Relaxed structures from a DFT study of interstitial H in amorphous InGaZnO4 (cooled at 270 K/ps)

They can include metastable forms and reference structures, such as a clean host or a free molecule. Learned potentials proposed many of the starting structures, and made any amorphous part.

A periodic cell (Ga24HIn24O96Zn24, charge +1), relaxed in HSE06:
169
Lattice="12.9061 0 0 0 12.9061 0 0 0 12.9061" pbc="T T T"
O 4.261 4.404 0.004
Zn 2.812 3.166 0.16
O 2.481 7.206 0.189
Zn 5.56 3.043 0.329
Zn 6.43 7.401 0.384
O 4.209 1.637 0.569
O 6.261 12.132 0.615
Ga 10.631 10.417 0.754
O 10.049 4.193 0.875
O 11.309 12.087 0.872
O 12.095 6.057 0.97
O 7.356 2.776 1.092
In 1.223 5.966 1.215
Zn 10.456 2.285 1.311
O 8.887 10.462 1.316
In 7.978 4.711 1.531
O 11.592 9.056 1.489
Zn 0.816 2.17 1.627
In 3.24 8.518 1.635
O 1.559 10.085 1.627
O 5.018 7.385 1.69
O 1.804 4.044 1.792
O 3.99 12.224 2.128
O 9.516 0.821 2.185
O 8.207 7.537 2.318
Ga 4.166 1.258 2.42
Zn 7.701 1.313 2.403
O 12.032 1.732 2.399
Zn 10.98 5.251 2.356
Zn 5.919 11.842 2.55
In 1.931 12.012 2.484
Ga 11.171 0.001 2.617
Ga 8.229 9.334 2.576
O 2.194 1.217 2.671
O 1.502 7.487 2.812
In 0.138 9.11 2.99
O 6.544 10.05 2.964
O 4.29 3.035 3.09
O 12.714 11.722 3.121
O 5.925 0.812 3.214
O 6.554 5.209 3.169
Ga 5.107 6.426 3.226
O 9.167 4.994 3.288
Ga 2.826 4.124 3.396
O 3.752 8.862 3.72
O 12.199 4.865 3.789
Zn 5.941 3.481 3.95
O 3.53 5.787 3.887
Ga 7.847 6.579 3.853
O 11.68 7.709 3.922
O 7.736 2.506 4.039
O 9.402 9.809 3.99
Ga 5.506 9.161 4.197
O 6.177 7.452 4.41
O 1.741 3.355 4.615
Ga 9.039 3.651 4.639
O 2.098 12.216 4.582
O 10.608 12.461 4.598
Zn 1.983 1.429 4.727
Ga 10.28 8.429 4.842
O 7.561 12.251 4.847
In 12.551 3.119 4.868
Ga 12.368 6.301 4.881
In 2.466 7.678 4.894
O 0.857 9.283 5.049
Ga 9.166 11.353 5.028
O 10.534 2.757 5.131
O 9.059 7.109 5.109
In 12.837 12.191 5.127
Ga 6.874 1.16 5.221
O 0.141 1.238 5.682
O 5.355 10.244 5.681
O 5.821 2.786 5.777
O 1.082 6.351 5.779
Zn 10.122 1.065 5.903
In 3.628 12.113 5.908
O 8.403 4.615 6.073
O 5.474 0.12 6.165
O 11.324 6.178 6.406
O 11.053 9.163 6.37
Ga 6.689 11.413 6.388
O 2.753 1.169 6.596
O 8.193 1.4 6.581
Ga 9.507 5.966 6.63
Ga 12.882 9.639 6.628
O 8.454 10.612 6.604
Zn 4.487 1.935 6.795
O 0.234 3.661 6.898
Zn 6.695 4.035 7.009
O 3.281 7.895 6.976
O 12.773 11.426 7.016
Ga 1.302 5.119 7.145
O 5.822 5.718 7.155
O 2.919 10.845 7.256
O 10.2 12.841 7.53
In 4.548 9.558 7.638
O 2.989 4.777 7.701
O 8.852 7.349 7.681
In 1.147 1.811 7.839
Zn 7.031 6.939 7.868
In 9.601 9.373 7.906
Zn 11.995 7.141 7.957
O 5.925 11.068 8.084
Ga 8.698 0.739 8.223
O 0.379 8.778 8.234
In 4.255 6.397 8.279
Zn 11.796 3.922 8.375
O 10.041 4.893 8.472
O 0.192 5.649 8.628
O 12.149 1.926 8.701
O 4.463 2.341 8.655
O 5.627 8.094 8.67
Zn 2.218 8.443 8.656
In 11.882 12.586 8.698
O 7.092 3.571 8.905
Zn 2.338 11.4 8.991
Ga 3.433 3.729 9.201
Ga 8.881 3.679 9.23
O 7.278 0.211 9.277
O 10.887 7.999 9.258
O 10.951 10.724 9.323
O 1.179 12.857 9.277
O 9.45 1.973 9.362
O 1.812 2.983 9.56
Zn 9.524 6.671 9.594
O 8.442 9.544 9.625
O 3.287 9.822 9.587
In 5.985 1.752 9.823
O 2.727 6.945 9.815
Ga 6.076 11.739 9.763
O 7.6 6.475 9.909
O 4.582 4.95 10.065
In 12.334 9.367 10.207
Zn 11.075 2.005 10.477
In 0.903 6.204 10.468
In 6.858 8.388 10.471
Ga 9.641 10.437 10.647
O 4.944 0.017 10.686
O 11.763 0.175 10.869
O 11.754 3.909 10.918
In 6.666 4.872 10.859
O 6.023 10.362 10.959
O 8.841 4.105 11.062
Zn 0.723 3.344 11.158
Zn 4.228 9.236 11.166
O 0.745 10.663 11.247
In 0.85 0.133 11.405
O 12.87 7.738 11.37
O 6.462 2.809 11.48
O 5.161 7.541 11.568
O 8.902 11.761 11.614
In 3.7 6.062 11.806
O 10.004 6.423 11.827
O 1.64 4.945 11.886
O 10.731 9.588 11.93
Ga 10.397 4.515 11.987
H 9.077 6.506 12.131
Zn 8.236 2.441 12.18
O 10.038 1.877 12.305
Zn 10.329 12.89 12.3
O 7.614 8.669 12.43
O 1.158 2.025 12.523
Ga 1.847 10.465 12.683
In 7.396 10.705 12.678
In 4.375 12.527 12.742
O 7.193 5.642 12.808
In 11.418 7.692 12.831
O 3.59 9.914 12.847
O 2.217 12.31 12.786

A periodic cell (Ga24HIn24O96Zn24, charge +1), relaxed in r2SCAN:
169
Lattice="12.9061 0 0 0 12.9061 0 0 0 12.9061" pbc="T T T"
O 7.045 5.548 0.035
Zn 2.797 3.046 0.152
O 2.554 7.158 0.237
Zn 5.549 3.021 0.34
O 4.214 1.586 0.573
Ga 10.67 10.412 0.734
O 6.278 12.163 0.657
Zn 6.977 7.347 0.774
O 10.072 4.173 0.854
O 11.346 12.091 0.863
O 12.1 6.074 0.999
O 7.341 2.666 1.079
In 1.217 5.959 1.24
Zn 10.475 2.269 1.299
O 8.92 10.478 1.313
In 8.024 4.564 1.542
O 11.584 9.02 1.451
Zn 0.8 2.185 1.638
O 5.138 7.457 1.587
In 3.255 8.528 1.641
O 1.566 10.038 1.604
O 1.798 4.009 1.776
O 9.532 0.806 2.196
O 4.006 12.194 2.158
Zn 10.985 5.254 2.336
Ga 4.176 1.238 2.431
Zn 7.707 1.246 2.408
O 12.039 1.727 2.448
O 8.227 7.585 2.352
In 1.914 12.019 2.417
Ga 8.291 9.408 2.637
Zn 5.931 11.838 2.588
Ga 11.175 12.882 2.631
O 2.201 1.226 2.659
O 1.499 7.492 2.832
O 4.326 3.034 3.044
In 0.106 9.11 2.978
O 6.581 10.063 2.979
O 6.574 5.207 3.134
Ga 5.125 6.436 3.12
O 12.712 11.66 3.099
O 5.932 0.791 3.263
O 9.188 5.013 3.296
Ga 2.845 4.108 3.361
O 3.775 8.86 3.701
O 12.227 4.848 3.75
O 3.548 5.795 3.786
Zn 5.951 3.499 3.942
Ga 7.86 6.54 3.886
O 11.661 7.685 3.911
O 7.744 2.52 4.004
O 9.472 9.834 4.019
Ga 5.528 9.15 4.19
O 6.173 7.431 4.365
O 2.109 12.199 4.534
O 1.787 3.351 4.618
Ga 9.044 3.65 4.647
O 10.649 12.469 4.608
Zn 2.01 1.414 4.711
In 12.573 3.085 4.807
Ga 12.36 6.273 4.866
In 2.458 7.666 4.868
Ga 10.288 8.402 4.873
O 7.609 12.255 4.871
O 0.853 9.294 5.039
O 10.547 2.779 5.149
Ga 9.219 11.365 5.096
In 12.88 12.149 5.116
Ga 6.881 1.164 5.21
O 9.015 7.139 5.166
O 0.16 1.215 5.659
O 5.359 10.249 5.662
O 5.808 2.79 5.755
O 1.075 6.337 5.769
In 3.671 12.083 5.839
Zn 10.145 1.088 5.898
O 8.349 4.646 6.031
O 5.508 0.113 6.185
O 11.296 6.176 6.383
O 11.059 9.162 6.384
Ga 6.702 11.404 6.401
O 2.767 1.132 6.569
O 8.196 1.475 6.566
Ga 12.89 9.629 6.627
O 8.447 10.572 6.619
Ga 9.486 5.934 6.697
Zn 4.476 1.935 6.768
O 0.219 3.638 6.868
Zn 6.691 4.015 7.007
O 3.275 7.86 6.955
O 12.798 11.42 7.032
Ga 1.283 5.097 7.132
O 5.833 5.715 7.147
O 2.902 10.814 7.173
O 10.156 12.81 7.468
In 4.528 9.524 7.617
O 2.977 4.731 7.67
In 1.137 1.79 7.807
O 8.85 7.308 7.778
Zn 11.954 7.141 7.932
In 9.594 9.338 7.931
Zn 7.03 6.889 7.957
O 5.922 11.014 8.086
Ga 8.68 0.745 8.191
O 0.38 8.761 8.224
Zn 11.759 3.881 8.333
In 4.236 6.355 8.26
O 10.018 4.843 8.422
O 12.109 1.894 8.648
O 4.432 2.309 8.637
O 0.139 5.63 8.591
Zn 2.193 8.375 8.65
O 5.58 8.065 8.74
In 11.852 12.596 8.666
O 7.074 3.554 8.899
Zn 2.269 11.401 8.866
O 7.249 0.193 9.224
Ga 3.409 3.699 9.192
Ga 8.87 3.657 9.238
O 1.173 12.869 9.249
O 10.904 8.031 9.252
O 10.921 10.748 9.294
O 9.422 1.934 9.385
O 3.221 9.824 9.51
O 1.783 2.967 9.562
O 8.416 9.56 9.651
In 5.973 1.748 9.809
Zn 9.545 6.704 9.794
O 2.665 6.872 9.8
Ga 6.066 11.729 9.751
O 7.551 6.478 9.969
O 4.575 4.93 10.055
In 12.334 9.405 10.194
Zn 11.065 1.988 10.482
In 0.751 6.223 10.452
In 6.857 8.397 10.505
Ga 9.627 10.489 10.635
O 4.936 12.899 10.696
O 11.742 0.156 10.853
O 11.732 3.837 10.878
In 6.686 4.848 10.934
O 5.99 10.355 10.968
O 8.818 4.081 11.074
Zn 4.165 9.397 11.08
Zn 0.69 3.335 11.151
O 0.762 10.725 11.216
In 0.84 0.121 11.398
O 0.101 7.872 11.426
O 6.455 2.772 11.494
O 10.274 6.386 11.602
O 4.977 7.595 11.58
O 8.859 11.806 11.599
In 3.548 5.938 11.733
Ga 10.402 4.6 11.945
O 1.534 4.976 11.879
O 10.729 9.634 11.896
Zn 8.241 2.377 12.151
O 10.034 1.837 12.318
Zn 10.332 12.867 12.303
O 1.137 2.014 12.525
H 5.092 7.713 12.543
O 7.543 8.686 12.464
Ga 1.813 10.458 12.678
In 7.396 10.732 12.706
In 11.391 7.654 12.757
O 3.602 9.977 12.813
In 4.364 12.466 12.76
O 4.196 4.316 12.856
O 2.16 12.312 12.883

A periodic cell (Ga24HIn24O96Zn24, charge +1), relaxed in HSE06:
169
Lattice="12.9061 0 0 0 12.9061 0 0 0 12.9061" pbc="T T T"
O 7.057 5.536 0.027
Zn 2.799 3.053 0.157
Zn 5.558 3.036 0.325
O 2.55 7.115 0.255
O 4.227 1.604 0.587
O 6.244 12.123 0.637
Ga 10.649 10.372 0.734
O 10.076 4.164 0.839
Zn 6.965 7.338 0.767
O 11.316 12.046 0.867
O 12.121 6.067 1.009
O 7.348 2.678 1.073
Zn 10.466 2.246 1.272
In 1.223 5.95 1.269
O 8.9 10.436 1.304
O 11.599 9.002 1.442
In 8.031 4.566 1.533
Zn 0.801 2.161 1.622
O 5.127 7.443 1.587
In 3.25 8.507 1.634
O 1.561 10.069 1.624
O 1.796 4.006 1.78
O 9.523 0.789 2.187
O 3.988 12.205 2.155
Zn 10.995 5.227 2.332
O 8.209 7.582 2.349
Ga 4.174 1.233 2.436
Zn 7.708 1.259 2.411
O 12.028 1.693 2.373
In 1.921 12.006 2.47
Ga 8.265 9.4 2.644
Zn 5.902 11.823 2.571
Ga 11.171 12.875 2.607
O 2.194 1.21 2.659
O 1.499 7.499 2.829
In 0.111 9.105 2.974
O 6.564 10.056 2.995
O 4.306 3.012 3.082
O 6.571 5.199 3.127
Ga 5.121 6.426 3.116
O 12.709 11.683 3.116
O 5.934 0.782 3.25
O 9.179 4.995 3.28
Ga 2.838 4.101 3.367
O 3.775 8.833 3.697
O 12.209 4.859 3.784
O 3.543 5.785 3.772
Zn 5.947 3.491 3.944
Ga 7.853 6.534 3.874
O 11.666 7.708 3.923
O 7.741 2.513 4.013
O 9.442 9.822 4.027
Ga 5.522 9.131 4.201
O 6.171 7.416 4.357
O 1.76 3.36 4.613
Ga 9.041 3.648 4.643
O 2.092 12.214 4.565
O 10.628 12.46 4.607
Zn 1.982 1.429 4.712
In 12.565 3.132 4.883
Ga 12.361 6.298 4.874
In 2.452 7.681 4.873
Ga 10.278 8.403 4.876
O 7.596 12.247 4.887
O 0.849 9.28 5.038
O 10.544 2.771 5.126
O 9.025 7.118 5.142
Ga 9.204 11.357 5.097
In 12.842 12.187 5.118
Ga 6.873 1.156 5.211
O 0.147 1.239 5.66
O 5.379 10.207 5.684
O 5.817 2.786 5.763
O 1.082 6.342 5.768
Zn 10.127 1.082 5.886
In 3.636 12.122 5.877
O 8.375 4.637 6.041
O 5.482 0.106 6.163
O 11.302 6.199 6.389
O 11.049 9.167 6.382
Ga 6.693 11.393 6.394
O 2.755 1.159 6.58
O 8.192 1.45 6.562
Ga 12.878 9.639 6.617
O 8.451 10.578 6.63
Ga 9.497 5.939 6.695
Zn 4.481 1.938 6.778
O 0.23 3.657 6.908
Zn 6.694 4.031 7.003
O 3.287 7.874 6.954
O 12.781 11.428 7.011
Ga 1.286 5.122 7.149
O 5.833 5.725 7.167
O 2.918 10.819 7.18
O 10.168 12.826 7.484
In 4.539 9.537 7.62
O 2.979 4.763 7.686
In 1.141 1.798 7.827
O 8.851 7.316 7.755
Zn 11.957 7.155 7.945
In 9.591 9.336 7.929
Zn 7.033 6.907 7.961
O 5.911 11.045 8.084
Ga 8.686 0.75 8.191
O 0.377 8.785 8.222
In 4.243 6.375 8.264
Zn 11.782 3.893 8.403
O 10.03 4.859 8.432
O 4.459 2.335 8.64
O 0.157 5.66 8.61
Zn 2.199 8.395 8.627
O 12.129 1.883 8.657
O 5.583 8.081 8.739
In 11.855 12.595 8.669
O 7.088 3.569 8.898
Zn 2.281 11.401 8.875
O 7.259 0.21 9.233
Ga 3.424 3.716 9.187
Ga 8.879 3.672 9.231
O 1.173 12.861 9.247
O 10.897 8.05 9.25
O 10.928 10.751 9.307
O 9.43 1.954 9.361
O 1.808 2.963 9.547
O 3.229 9.831 9.509
O 8.421 9.544 9.649
Ga 6.071 11.747 9.749
In 5.991 1.765 9.801
Zn 9.553 6.714 9.805
O 2.691 6.902 9.793
O 7.556 6.494 9.974
O 4.58 4.942 10.061
In 12.331 9.411 10.198
In 0.805 6.253 10.45
Zn 11.049 1.968 10.486
In 6.85 8.406 10.498
Ga 9.632 10.46 10.636
O 4.957 0.021 10.691
O 11.759 0.151 10.855
O 11.731 3.814 10.867
In 6.701 4.86 10.921
O 5.986 10.364 10.952
Zn 0.703 3.331 11.136
O 8.826 4.088 11.067
Zn 4.162 9.389 11.084
O 0.743 10.717 11.243
In 0.852 0.109 11.381
O 0.099 7.871 11.407
O 6.457 2.795 11.476
O 10.302 6.378 11.608
O 4.977 7.583 11.58
O 8.863 11.768 11.604
In 3.561 5.931 11.745
O 1.557 4.968 11.836
Ga 10.412 4.594 11.934
O 10.722 9.601 11.899
Zn 8.238 2.395 12.147
O 10.015 1.809 12.301
Zn 10.338 12.842 12.297
O 1.154 2.003 12.503
H 5.086 7.717 12.537
O 7.503 8.687 12.454
Ga 1.819 10.466 12.689
In 7.389 10.721 12.694
In 4.372 12.526 12.738
In 11.424 7.636 12.755
O 3.563 9.889 12.823
O 2.221 12.308 12.804
O 4.197 4.321 12.861

A periodic cell (Ga24HIn24O96Zn24, charge -1), relaxed in r2SCAN:
169
Lattice="12.9061 0 0 0 12.9061 0 0 0 12.9061" pbc="T T T"
O 2.479 7.304 0.082
Zn 2.806 3.079 0.152
Zn 5.562 3.115 0.377
Zn 6.255 7.367 0.398
O 4.23 1.633 0.574
Ga 10.688 10.379 0.711
O 6.343 12.276 0.659
O 10.065 4.241 0.81
O 11.299 12.089 0.835
O 6.585 9.143 0.941
O 12.149 6.079 0.995
O 7.358 2.885 1.131
In 1.287 5.968 1.136
O 8.947 10.354 1.2
Zn 10.435 2.335 1.291
O 11.705 9.025 1.369
In 8.033 4.876 1.502
In 3.313 8.517 1.614
O 1.609 10.032 1.612
Zn 0.811 2.212 1.671
O 4.782 7.024 1.668
O 1.828 4.046 1.809
O 4.023 12.206 2.14
O 9.493 0.852 2.155
Zn 11.021 5.256 2.334
O 8.298 7.351 2.302
Ga 7.965 9.193 2.278
Ga 4.185 1.266 2.43
Zn 7.67 1.348 2.369
O 12.012 1.754 2.389
In 1.93 12.021 2.423
Ga 11.143 0.004 2.576
Zn 5.969 11.834 2.562
O 2.213 1.234 2.673
O 1.59 7.429 2.795
In 0.18 9.019 2.931
O 12.727 11.754 3.048
O 4.309 3.073 3.057
O 5.916 0.832 3.236
O 9.241 4.944 3.288
O 6.593 5.202 3.25
Ga 5.106 6.378 3.315
O 6.734 10.236 3.331
Ga 2.827 4.128 3.434
O 3.811 8.87 3.703
O 12.216 4.818 3.791
O 9.415 9.735 3.779
Zn 5.963 3.473 3.937
Ga 7.88 6.546 3.906
O 11.7 7.644 3.858
O 7.74 2.492 4.047
O 3.558 5.741 4.075
Ga 5.538 9.216 4.247
O 6.206 7.493 4.383
O 10.569 12.402 4.512
O 1.752 3.322 4.643
Ga 9.064 3.625 4.628
O 2.103 12.185 4.553
Zn 1.997 1.388 4.731
Ga 10.272 8.427 4.711
Ga 9.089 11.228 4.82
In 12.541 3.074 4.881
Ga 12.375 6.265 4.875
In 2.509 7.641 4.883
O 7.609 12.338 4.901
O 0.895 9.257 4.997
O 10.524 2.678 5.136
O 9.101 7.091 5.134
In 12.811 12.158 5.073
Ga 6.864 1.187 5.236
O 0.155 1.195 5.669
O 5.281 10.299 5.727
Zn 10.023 0.966 5.828
O 5.787 2.795 5.771
O 1.087 6.34 5.785
In 3.641 12.054 5.89
O 8.408 4.615 6.049
O 5.478 0.126 6.188
O 11.083 9.141 6.261
O 11.358 6.126 6.412
O 8.413 10.48 6.431
Ga 6.713 11.416 6.381
O 2.763 1.132 6.595
O 8.165 1.497 6.613
Ga 12.902 9.617 6.572
Ga 9.541 5.93 6.668
Zn 4.489 1.908 6.809
O 0.231 3.628 6.922
Zn 6.726 3.997 6.998
O 3.308 7.89 6.968
O 12.768 11.407 6.977
Ga 1.297 5.095 7.145
O 5.844 5.695 7.091
O 2.899 10.838 7.297
O 10.14 12.794 7.481
O 2.995 4.745 7.682
O 8.89 7.322 7.706
In 4.563 9.565 7.685
Zn 7.077 6.877 7.836
In 9.623 9.364 7.797
In 1.166 1.774 7.851
Zn 12.002 7.138 7.937
O 5.973 11.064 8.098
Ga 8.695 0.762 8.213
In 4.283 6.374 8.243
O 0.412 8.77 8.184
Zn 11.797 3.879 8.424
O 10.053 4.857 8.449
O 0.189 5.642 8.626
O 12.147 1.866 8.682
O 4.429 2.294 8.678
O 5.677 8.07 8.652
Zn 2.232 8.437 8.654
In 11.86 12.593 8.651
O 7.081 3.528 8.896
Zn 2.34 11.384 9.045
Ga 3.428 3.719 9.206
Ga 8.876 3.675 9.235
O 10.907 8.063 9.189
O 7.292 0.217 9.282
O 10.955 10.757 9.27
O 1.196 12.857 9.293
O 9.471 1.969 9.359
O 8.405 9.684 9.44
O 1.801 2.99 9.583
O 3.319 9.802 9.611
Zn 9.597 6.679 9.714
O 7.616 6.399 9.817
O 2.751 6.925 9.785
Ga 6.161 11.707 9.787
In 5.97 1.729 9.858
O 4.596 4.95 10.03
In 12.339 9.42 10.165
In 6.975 8.349 10.408
Zn 11.056 1.962 10.514
In 0.885 6.251 10.458
Ga 9.606 10.446 10.573
O 4.973 12.855 10.715
O 11.724 0.138 10.874
O 11.741 3.813 10.854
In 6.677 4.864 10.861
O 6.09 10.309 10.975
O 8.821 4.091 11.07
Zn 0.705 3.356 11.171
Zn 4.301 9.249 11.179
O 0.807 10.715 11.201
In 0.811 0.118 11.439
O 0.103 7.872 11.359
O 6.446 2.798 11.514
O 10.316 6.392 11.54
O 5.22 7.553 11.533
O 8.827 11.755 11.548
In 3.71 6.077 11.771
H 8.102 8.61 11.826
O 10.752 9.624 11.838
Ga 10.416 4.614 11.908
O 1.577 4.982 11.904
Zn 8.226 2.474 12.229
O 9.998 1.833 12.319
Zn 10.241 12.848 12.293
O 1.139 2.033 12.546
In 11.43 7.639 12.717
Ga 1.859 10.449 12.67
In 7.353 10.703 12.71
O 4.186 4.351 12.816
O 6.98 5.634 12.83
O 3.648 10.014 12.818
In 4.398 12.478 12.793
O 2.158 12.316 12.897

A periodic cell (Ga24HIn24O96Zn24, charge -1), relaxed in HSE06:
169
Lattice="12.9061 0 0 0 12.9061 0 0 0 12.9061" pbc="T T T"
O 2.474 7.24 0.089
Zn 2.804 3.092 0.15
Zn 5.568 3.149 0.36
Zn 6.246 7.354 0.393
O 4.241 1.667 0.586
O 6.321 12.259 0.631
Ga 10.675 10.355 0.716
O 10.062 4.238 0.799
O 11.279 12.06 0.843
O 6.607 9.132 0.904
O 12.154 6.079 1.004
O 7.357 2.897 1.129
In 1.279 5.933 1.126
O 8.938 10.344 1.204
Zn 10.427 2.322 1.262
O 11.704 9.009 1.372
In 8.035 4.875 1.505
In 3.285 8.477 1.611
O 1.586 10.067 1.635
Zn 0.817 2.183 1.656
O 4.787 7.033 1.681
O 1.83 4.036 1.81
O 4.009 12.224 2.12
O 9.491 0.85 2.156
O 12.003 1.748 2.327
Zn 11.024 5.237 2.338
O 8.277 7.349 2.306
Ga 7.944 9.188 2.265
Ga 4.183 1.271 2.432
Zn 7.674 1.364 2.374
Zn 5.945 11.829 2.537
In 1.945 12.008 2.477
Ga 11.146 0.015 2.56
O 2.214 1.219 2.677
O 1.588 7.421 2.775
In 0.183 8.984 2.921
O 4.295 3.063 3.088
O 12.734 11.824 3.064
O 5.915 0.83 3.223
O 9.231 4.928 3.276
O 6.586 5.2 3.258
Ga 5.1 6.375 3.319
O 6.69 10.216 3.299
Ga 2.818 4.125 3.439
O 3.798 8.843 3.706
O 12.199 4.825 3.821
O 9.386 9.729 3.797
Zn 5.96 3.466 3.947
Ga 7.865 6.551 3.905
O 11.697 7.654 3.873
O 7.739 2.487 4.058
O 3.546 5.741 4.064
Ga 5.521 9.204 4.249
O 6.196 7.486 4.387
O 10.556 12.399 4.516
O 1.73 3.326 4.634
Ga 9.063 3.623 4.627
O 2.105 12.192 4.58
Zn 1.98 1.397 4.738
Ga 10.259 8.427 4.713
Ga 9.085 11.23 4.827
In 12.537 3.105 4.933
Ga 12.369 6.279 4.887
In 2.503 7.64 4.888
O 7.589 12.317 4.896
O 0.884 9.234 4.99
O 10.527 2.681 5.129
O 9.105 7.073 5.12
In 12.785 12.189 5.079
Ga 6.863 1.174 5.235
O 0.149 1.214 5.671
O 5.29 10.277 5.735
Zn 10.024 0.967 5.827
O 5.798 2.784 5.782
O 1.089 6.34 5.787
In 3.631 12.07 5.911
O 8.429 4.606 6.06
O 5.463 0.119 6.172
O 11.073 9.142 6.261
O 11.361 6.144 6.423
O 8.422 10.498 6.447
Ga 6.708 11.404 6.376
O 2.756 1.145 6.608
O 8.168 1.458 6.604
Ga 12.892 9.618 6.561
Ga 9.548 5.933 6.668
Zn 4.497 1.898 6.818
O 0.241 3.642 6.948
Zn 6.727 4.01 6.994
O 3.315 7.896 6.973
O 12.76 11.407 6.957
O 5.844 5.704 7.109
Ga 1.297 5.115 7.164
O 2.92 10.838 7.297
O 10.163 12.81 7.499
O 2.995 4.771 7.695
O 8.889 7.326 7.69
In 4.572 9.571 7.688
Zn 7.075 6.893 7.849
In 9.62 9.357 7.794
In 1.173 1.781 7.865
Zn 12.006 7.148 7.955
O 5.965 11.083 8.095
Ga 8.709 0.763 8.213
In 4.287 6.388 8.245
O 0.409 8.787 8.183
Zn 11.808 3.879 8.459
O 10.063 4.867 8.457
O 0.205 5.663 8.646
Zn 2.234 8.443 8.642
O 12.169 1.857 8.687
O 4.459 2.317 8.679
O 5.674 8.083 8.654
In 11.868 12.589 8.662
O 7.097 3.541 8.893
Zn 2.357 11.387 9.037
Ga 3.444 3.73 9.198
Ga 8.885 3.689 9.231
O 10.899 8.079 9.191
O 7.304 0.23 9.284
O 9.481 1.988 9.333
O 10.967 10.761 9.292
O 1.196 12.842 9.291
O 8.41 9.678 9.429
O 1.826 2.983 9.571
O 3.32 9.803 9.61
Zn 9.601 6.69 9.726
In 5.996 1.748 9.846
O 7.619 6.418 9.826
O 2.762 6.934 9.787
Ga 6.167 11.724 9.782
O 4.604 4.96 10.027
In 12.335 9.423 10.177
In 6.969 8.365 10.406
Zn 11.04 1.949 10.519
In 0.915 6.263 10.468
Ga 9.609 10.416 10.576
O 4.996 12.889 10.703
O 11.745 0.144 10.879
O 11.736 3.795 10.855
In 6.688 4.88 10.854
O 6.085 10.323 10.964
O 8.826 4.1 11.063
Zn 0.709 3.338 11.156
Zn 4.301 9.248 11.185
O 0.776 10.705 11.245
O 0.095 7.864 11.345
In 0.828 0.101 11.423
O 6.446 2.822 11.496
O 10.335 6.389 11.549
O 5.229 7.543 11.522
O 8.835 11.725 11.551
In 3.722 6.079 11.762
H 8.112 8.632 11.801
O 10.746 9.597 11.847
Ga 10.42 4.613 11.902
O 1.561 4.963 11.885
Zn 8.22 2.496 12.229
O 9.973 1.81 12.303
Zn 10.252 12.829 12.288
O 1.157 2.013 12.527
In 11.448 7.629 12.718
Ga 1.868 10.455 12.686
In 7.354 10.699 12.701
O 4.179 4.368 12.806
O 6.983 5.614 12.833
O 3.601 9.893 12.846
O 2.241 12.308 12.802
In 4.412 12.562 12.768
